Relaxed structures: Pm-3m Ca3SnO(100) on Fm-3m PbTe(100)

2 cells of Ca3SnO(100) on 2 of PbTe(100), with [001] along [011]; the film is strained by −4.3% and −4.3% in the plane and +3.1% along its normal. The learned potential PET-MAD placed the film on the substrate, for up to three pairs of terminations. DFT then relaxed up to 6 Å on each side of the interface, with the rest of the substrate held and the rest of the film rigid, and the same atoms of each slab alone.

The interface (30 Ca, 10 O, 14 Pb, 10 Sn and 14 Te atoms), relaxed in r2SCAN+rVV10:
78
Lattice="4.6017 0 0 0 9.2034 0 0 0 60.48" pbc="T T F"
Te 2.296 2.303 6.861
Te 2.296 6.905 6.861
Pb 4.596 0.011 7.011
Pb 4.596 4.613 7.011
Pb 2.304 2.302 9.983
Pb 2.304 6.903 9.983
Te 0 4.597 10.082
Te 0 9.199 10.082
Pb 0 0 13.375
Te 2.301 2.301 13.375
Pb 0 4.602 13.375
Te 2.301 6.902 13.375
Te 0 0 16.629
Pb 2.301 2.301 16.629
Te 0 4.602 16.629
Pb 2.301 6.902 16.629
Pb 0 0 19.883
Te 2.301 2.301 19.883
Pb 0 4.602 19.883
Te 2.301 6.902 19.883
Pb 2.317 2.3 23.15
Pb 2.317 6.919 23.115
Te 0.015 9.193 23.084
Te 0.015 4.585 23.28
Pb 0.032 0.021 26.288
Pb 0.028 4.822 26.396
Te 2.33 6.934 26.385
Te 2.331 2.296 26.507
O 0.036 0.243 28.901
Ca 0.036 2.429 28.906
Ca 2.337 8.868 28.936
Ca 0.039 0.164 31.291
Sn 2.34 2.622 31.252
Ca 0.041 5.073 31.282
Sn 2.341 7.201 31.588
Ca 0.041 2.618 33.741
Ca 2.342 0.333 33.845
O 0.041 4.905 33.829
Ca 2.342 4.904 33.833
O 0.041 0.331 33.857
Ca 0.041 7.219 33.901
Ca 0.041 0.317 36.29
Sn 2.342 2.618 36.29
Ca 0.041 4.919 36.29
Sn 2.342 7.22 36.29
O 0.041 0.317 38.769
Ca 2.342 0.317 38.769
Ca 0.041 2.618 38.769
O 0.041 4.919 38.769
Ca 2.342 4.919 38.769
Ca 0.041 7.22 38.769
Ca 0.041 0.317 41.249
Sn 2.342 2.618 41.249
Ca 0.041 4.919 41.249
Sn 2.342 7.22 41.249
O 0.041 0.317 43.728
Ca 2.342 0.317 43.728
Ca 0.041 2.618 43.728
O 0.041 4.919 43.728
Ca 2.342 4.919 43.728
Ca 0.041 7.22 43.728
Ca 0.041 0.317 46.208
Sn 2.342 2.618 46.208
Ca 0.041 4.919 46.208
Sn 2.342 7.22 46.208
Ca 0.04 2.618 48.598
O 0.039 4.938 48.633
O 0.039 0.295 48.694
Ca 2.34 0.305 48.688
Ca 2.34 4.932 48.668
Ca 0.04 7.217 48.769
Sn 2.338 2.593 50.949
Ca 0.038 0.498 51.203
Ca 0.037 4.741 51.171
Sn 2.338 7.226 51.31
Ca 2.332 4.31 53.528
O 0.033 4.914 53.526
Ca 0.037 7.029 53.526

The strained slab of Pm-3m Ca3SnO(100) alone (30 Ca, 10 O and 10 Sn atoms), relaxed in r2SCAN+rVV10:
50
Lattice="4.6017 0 0 0 9.2034 0 0 0 38.4" pbc="T T F"
O 0.041 0.308 6.946
Ca 0.041 2.418 7.009
Ca 2.341 8.929 6.983
Sn 2.342 2.631 9.179
Ca 0.042 0.131 9.296
Ca 0.043 5.106 9.27
Sn 2.343 7.192 9.54
Ca 0.044 2.619 11.694
O 0.044 0.336 11.814
Ca 2.345 0.32 11.797
O 0.044 4.9 11.783
Ca 2.345 4.915 11.781
Ca 0.044 7.217 11.859
Ca 0.045 0.317 14.241
Sn 2.346 2.618 14.241
Ca 0.045 4.919 14.241
Sn 2.346 7.219 14.241
O 0.045 0.317 16.721
Ca 2.346 0.317 16.721
Ca 0.045 2.618 16.721
O 0.045 4.919 16.721
Ca 2.346 4.919 16.721
Ca 0.045 7.219 16.721
Ca 0.045 0.317 19.2
Sn 2.346 2.618 19.2
Ca 0.045 4.919 19.2
Sn 2.346 7.219 19.2
O 0.045 0.317 21.68
Ca 2.346 0.317 21.68
Ca 0.045 2.618 21.68
O 0.045 4.919 21.68
Ca 2.346 4.919 21.68
Ca 0.045 7.219 21.68
Ca 0.045 0.317 24.159
Sn 2.346 2.618 24.159
Ca 0.045 4.919 24.159
Sn 2.346 7.219 24.159
Ca 0.044 2.618 26.549
O 0.042 0.294 26.645
Ca 2.344 0.305 26.64
O 0.042 4.938 26.584
Ca 2.344 4.932 26.62
Ca 0.043 7.217 26.721
Sn 2.341 2.593 28.9
Ca 0.041 4.741 29.122
Ca 0.042 0.498 29.154
Sn 2.342 7.226 29.262
Ca 2.336 4.31 31.48
O 0.036 4.914 31.478
Ca 0.04 7.029 31.478
